Relaxed structures: amorphous Co44B24Fe16P16

A learned potential made each cell by melting and quenching, and DFT then relaxed it at 0 K.

A cell of the glass, with its volume free (24 B, 44 Co, 16 Fe and 16 P atoms), relaxed in r2SCAN:
100
Lattice="9.9392 0 0 0 9.9392 0 0 0 9.9392" pbc="T T T"
P 4.87 3.214 0.129
P 9.797 8.478 0.079
P 1.799 0.773 0.192
Co 3.964 1.177 0.236
Fe 7.785 2.456 0.516
Fe 3.78 7.369 0.483
P 2.209 5.572 0.744
Co 6.514 7.097 0.753
Co 5.479 9.237 1.135
Fe 6.567 4.569 1.247
B 7.149 0.473 1.254
Co 0.228 0.072 1.595
Co 3.986 4.484 1.624
Co 9.1 3.976 1.658
B 5.146 6.107 1.668
P 8.329 6.117 1.706
Fe 0.578 7.11 1.702
Co 2.797 9.36 1.702
Fe 5.775 2.16 1.896
P 0.544 2.275 2.225
Fe 3.109 2.322 2.24
B 4.386 0.573 2.252
Co 7.953 8.816 2.308
Co 1.43 4.546 2.519
B 7.375 3.32 2.624
Co 3.175 6.569 2.582
B 4.309 8.448 2.633
Fe 8.255 1.452 2.677
B 6.045 8.142 2.869
Co 6.755 6.345 3.221
P 0.865 8.786 3.208
Co 6.212 0.242 3.379
P 4.849 5.335 3.526
Co 9.304 5.694 3.562
B 2.858 8.211 3.649
B 4.763 1.662 3.651
Fe 9.182 3.309 3.99
Co 1.73 2.67 4.067
Co 1.35 6.752 4.103
Co 3.802 9.903 4.115
Fe 0.141 0.782 4.24
Co 4.231 3.404 4.303
B 8.155 9.831 4.259
Co 6.585 2.667 4.421
Co 4.713 7.498 4.42
P 1.194 4.603 4.838
B 8.237 1.597 4.898
Co 9.383 8.132 4.86
Co 6.96 8.337 4.868
Co 3.173 5.446 5.012
P 7.924 6.352 5.12
Fe 1.737 9.007 5.225
B 5.35 9.456 5.228
B 6.816 0.573 5.373
P 2.466 1.169 5.391
B 2.957 7.437 5.371
Co 5.81 5.173 5.511
Co 4.697 1.419 5.862
B 8.451 3.034 5.916
Co 9.327 4.865 5.936
Co 0.437 2.493 6.188
B 5.45 3.332 6.229
Co 2.769 3.293 6.279
Fe 8.729 0.266 6.372
B 0.85 0.492 6.459
B 7.151 4.007 6.603
Co 1.342 6.956 6.625
B 0.272 8.756 6.604
Co 3.79 9.054 6.584
P 6.106 7.37 6.748
B 4.243 4.592 6.755
Co 4.132 6.598 6.826
Co 6.949 2.035 6.905
Co 6.33 9.549 7.068
Co 7.542 5.796 7.361
Co 8.514 8.054 7.42
B 1.82 8.731 7.425
Fe 2.38 1.374 7.762
P 9.857 5.848 7.817
Co 4.479 2.815 7.954
Fe 8.871 3.462 7.968
P 4.561 0.455 8.129
P 1.218 3.261 8.132
Fe 2.62 5.125 8.092
B 3.056 7.406 8.172
P 8.419 1.251 8.455
Co 0.318 9.888 8.458
Co 5.084 8.107 8.649
Co 6.614 3.766 8.727
B 6.952 7.307 8.694
Co 2.835 9.192 9.005
Fe 4.836 5.527 9.09
Co 1.377 7.041 9.191
Fe 6.313 1.137 9.299
B 6.974 5.621 9.337
Co 8.731 6.63 9.537
Co 0.487 4.726 9.594
Co 7.714 9.08 9.562
B 8.338 4.485 9.745
Co 0.245 2.225 9.886

A cell of the glass, with its volume free (24 B, 44 Co, 16 Fe and 16 P atoms), relaxed in r2SCAN:
100
Lattice="9.9123 0 0 0 9.9123 0 0 0 9.9123" pbc="T T T"
B 7.161 7.089 0.192
B 8.912 0.05 0.379
Co 2.569 2.27 0.412
Co 5.379 6.178 0.405
Fe 7.003 4.043 0.547
Fe 5.483 9.018 0.468
Co 2.077 4.876 0.702
B 8.963 6.896 0.735
Co 0.529 8.433 0.695
P 4.415 1.146 0.846
P 0.948 0.729 1.108
Fe 9.295 4.782 1.231
B 0.83 6.423 1.207
Co 2.947 9.435 1.155
Fe 6.659 1.425 1.406
Fe 7.864 8.631 1.466
P 4.2 7.539 1.7
Co 0.574 2.799 1.775
B 8.451 2.804 1.75
Co 4.688 3.14 1.888
Co 7.421 6.155 1.885
B 5.755 5.038 2.081
Co 8.894 0.894 2.203
P 2.564 3.591 2.45
Co 3.852 5.489 2.632
Fe 2.094 7.458 2.566
Co 2.629 1.388 2.697
Fe 9.54 7.173 2.816
B 6.982 9.845 2.84
Fe 7.214 3.75 2.951
Fe 1.109 5.214 3.042
Fe 4.916 0.536 3.065
Co 0.944 9.5 3.122
B 9.205 2.522 3.407
P 6.921 7.825 3.397
B 5.703 2.487 3.465
B 3.047 9.398 3.455
B 5.194 4.236 3.584
P 8.625 5.354 3.728
Co 6.363 5.846 4.046
Fe 4.422 7.815 4.027
Co 8.557 9.198 3.988
Co 1.168 2.931 4.134
Co 7.318 1.506 4.173
Co 3.865 2.767 4.309
B 0.238 8.162 4.524
P 2.568 6.222 4.553
P 1.939 0.886 4.75
B 5.364 1.494 4.89
Fe 6.142 9.261 4.938
Co 2.159 8.422 5.037
Co 9.684 1.173 5.116
Co 8.683 3.52 5.071
Co 4.385 5.368 5.132
Co 8.26 7.028 5.219
Co 6.08 3.453 5.339
Co 3.913 0.328 5.512
Co 0.647 6.445 5.491
B 7.956 0.153 5.643
P 0.672 3.997 5.968
B 7.981 1.983 6.197
P 6.985 5.344 6.167
Co 5.766 7.181 6.186
P 4.067 3.681 6.299
Fe 2.215 2.365 6.412
P 3.816 8.093 6.416
Co 9.838 8.761 6.419
Co 6.242 1.17 6.645
Co 2.398 5.008 6.657
Co 9.03 5.183 7.015
Co 7.391 8.702 7.007
B 8.841 0.508 7.082
B 9.522 7.036 7.31
Co 9.553 2.452 7.395
Co 1.942 7.319 7.39
P 4.17 1.362 7.571
Fe 7.188 3.55 7.625
Co 2.495 9.834 7.553
Co 5.035 9.218 7.798
Co 4.22 6.075 7.909
B 7.718 1.666 8.007
Co 3.597 3.482 8.345
Co 6.853 6.029 8.265
B 0.51 8.177 8.384
P 1.575 1.771 8.454
Co 1.171 3.923 8.591
B 2.342 5.572 8.605
Fe 0.089 0.199 8.669
B 6.441 8.013 8.715
P 5.425 4.43 8.891
P 8.922 4.312 8.968
B 4.645 7.633 9.031
Co 8.537 7.959 8.959
Co 7.305 0.107 9.094
Fe 5.734 2.09 9.097
Co 0.373 6.2 9.136
B 1.905 8.865 9.191
B 3.58 9.007 9.166
Co 8.636 2.148 9.795
Co 2.773 7.162 9.853

A cell of the glass, with its volume free (24 B, 44 Co, 16 Fe and 16 P atoms), relaxed in r2SCAN:
100
Lattice="9.9066 0 0 0 9.9066 0 0 0 9.9066" pbc="T T T"
Fe 3 2.715 0.026
Co 7.933 1.421 0.143
Co 7.246 6.465 0.137
Fe 5.677 9.194 0.074
B 3.958 4.83 0.172
B 3.117 6.429 0.223
Fe 5.457 1.93 0.407
Co 9.474 5.07 0.455
Co 1.269 7.13 0.51
Fe 7.28 3.885 0.636
B 1.866 9.19 0.636
Co 8.234 8.808 0.687
Co 1.016 1.2 0.849
Co 3.514 0.411 0.97
Co 4.905 6.588 1.122
P 1.205 3.573 1.284
Co 5.084 4.06 1.706
P 9.092 0.504 1.896
Co 2.76 5.137 1.928
P 6.652 7.874 1.855
Co 3.153 8.028 1.892
B 6.721 2.164 1.975
Fe 9.031 6.914 2.02
B 4.857 9.134 2.048
Fe 9.008 2.818 2.144
B 8.389 4.797 2.248
B 5.033 1.127 2.257
Co 0.746 8.936 2.339
Co 6.785 0.122 2.386
Fe 3.226 2.437 2.393
Co 6.731 5.78 2.648
P 1.368 6.771 2.644
B 7.025 3.673 2.774
Co 0.297 4.9 2.999
B 4.65 5.673 2.978
B 3.841 4.17 3.423
Co 5.084 7.57 3.502
Co 3.923 9.902 3.64
Co 9.791 0.926 3.93
B 8.531 6.114 3.884
Co 7.515 7.873 3.871
Co 6.815 2.009 4.059
P 4.598 2.142 4.128
Co 2.56 7.784 4.192
P 1.66 9.693 4.199
P 0.324 3.018 4.262
Co 5.641 4.228 4.323
P 7.813 0.086 4.386
Co 2.161 4.208 4.415
Co 0.095 7.362 4.432
Fe 8.103 4.241 4.468
Co 2.27 1.773 4.641
B 6.845 6.126 4.617
Co 3.845 5.798 4.802
P 4.652 8.591 5.367
P 1.673 6.206 5.496
Co 5.235 0.826 5.717
Co 8.842 2.293 5.882
Co 3.953 2.994 5.998
B 1.899 3.185 6.043
Co 0.266 4.54 6.029
B 6.772 5.016 5.961
B 7.199 1.064 6.1
Co 8.296 6.386 6.097
Co 2.889 9.724 6.057
Fe 5.729 6.83 6.226
Co 6.955 8.951 6.222
Fe 0.64 0.544 6.415
P 9.211 8.453 6.403
Fe 6.488 2.986 6.512
B 8.246 4.269 6.577
P 4.777 4.882 6.614
Co 3.232 7.228 6.709
B 2.53 1.745 6.751
Co 2.564 4.843 7.049
B 4.144 1.351 7.339
Co 8.483 0.428 7.604
Co 0.548 6.765 7.623
Co 4.633 9.165 7.632
P 1.937 8.565 7.691
Co 1.183 2.822 7.805
Fe 6.17 1.099 8.052
Co 6.873 4.961 8.063
Co 8.553 3.012 8.193
P 0.172 4.657 8.214
Co 8.227 7.917 8.233
P 6.103 7.682 8.325
Fe 2.406 0.673 8.511
Fe 4.702 3.448 8.478
Fe 4.522 6.097 8.488
B 8.604 5.974 8.587
P 0.067 1.376 8.832
B 6.712 2.911 8.816
B 7.388 9.608 9.017
B 4.319 0.799 9.059
Co 0.382 9.078 9.111
Fe 2.016 4.876 9.384
Co 3.366 8.269 9.412
B 9.292 7.232 9.785
B 5.716 5.057 9.871

A cell of the glass, with its volume free (24 B, 44 Co, 16 Fe and 16 P atoms), relaxed in r2SCAN:
100
Lattice="9.9178 0 0 0 9.9178 0 0 0 9.9178" pbc="T T T"
Fe 2.732 2.677 0.034
Co 8.657 9.033 0.046
P 6.352 8.426 0.117
Co 7.431 6.457 0.173
Co 4.262 9.209 0.25
P 7.68 2.214 0.26
B 9.351 1.052 0.607
P 3.351 6.241 0.597
B 1.403 7.058 0.708
Co 6.334 0.568 1.113
P 9.242 7.107 1.145
P 6.324 4.902 1.165
B 2.766 9.369 1.526
P 0.205 4.451 1.578
Fe 1.229 1.166 1.713
Fe 4.035 4.435 1.741
Fe 5.218 6.887 1.673
Co 3.923 1.256 1.921
Co 0.804 8.642 1.872
Co 8.944 2.667 2.031
Co 7.386 8.189 2.046
B 2.763 2.823 2.126
Co 6.468 2.857 2.2
Co 8.734 0.184 2.319
Co 8.228 5.212 2.403
Co 2.805 7.247 2.407
Co 4.779 8.969 2.754
Co 0.482 6.347 2.867
B 5.646 1.25 3.134
B 6.802 9.806 3.056
Fe 1.928 4.412 3.234
B 9.384 8.208 3.305
Co 5.998 4.952 3.416
B 7.822 3.608 3.493
Fe 2.618 9.552 3.519
P 6.989 6.822 3.583
P 0.034 2.152 3.831
Co 4.356 3.116 3.832
P 3.944 5.368 3.822
B 1.216 8.005 3.805
Co 2.214 1.967 3.869
B 4.155 1.055 4.015
Fe 7.646 1.46 4.2
Co 0.347 9.91 4.151
B 6.325 3.187 4.31
Co 7.902 8.737 4.441
P 9.383 5.179 4.463
Co 2.409 6.574 4.694
Co 5.135 6.978 4.8
Fe 5.697 9.787 4.814
Co 9.759 7.264 5.189
P 3.873 8.677 5.211
Co 0.741 3.586 5.312
P 3.033 3.044 5.637
Fe 7.945 3.636 5.607
Co 7.447 6.469 5.693
Co 1.814 8.711 5.708
B 1.343 0.721 5.831
Co 3.339 0.868 5.873
Co 9.412 1.513 5.921
Fe 5.744 1.975 5.928
Co 5.461 4.601 5.939
B 6.572 8.27 6.079
B 8.407 8.224 6.394
Co 7.473 0.13 6.588
P 1.342 6.609 6.607
Fe 2.618 4.837 6.79
Co 9.486 5.215 6.848
Co 3.525 7.295 6.848
B 7.364 4.95 6.943
B 5.624 6.809 6.867
B 7.731 2.122 6.972
B 9.504 3.076 7.127
Co 5.108 9.258 7.218
Co 1.527 2.361 7.383
B 6.333 3.396 7.42
B 4.384 5.608 7.446
Co 0.642 9.835 7.513
Co 4.187 2.757 7.628
B 1.825 8.313 7.709
Co 9.687 7.495 7.883
B 8.683 9.233 7.918
Co 7.167 7.779 8.009
Co 3.106 0.527 8.244
Co 6.135 5.246 8.344
B 8.193 5.93 8.293
Fe 6.343 1.387 8.356
Co 8.863 1.272 8.483
Fe 8.11 3.709 8.47
B 3.407 8.446 8.529
P 1.636 4.33 8.665
Co 2.082 6.589 8.77
Fe 4.855 7.107 8.958
Co 3.75 4.709 9.085
P 1.171 1.083 9.262
Co 9.852 5.547 9.518
P 4.511 1.338 9.664
Fe 0.205 3.051 9.735
Fe 5.632 3.285 9.709
Co 1.736 8.921 9.658
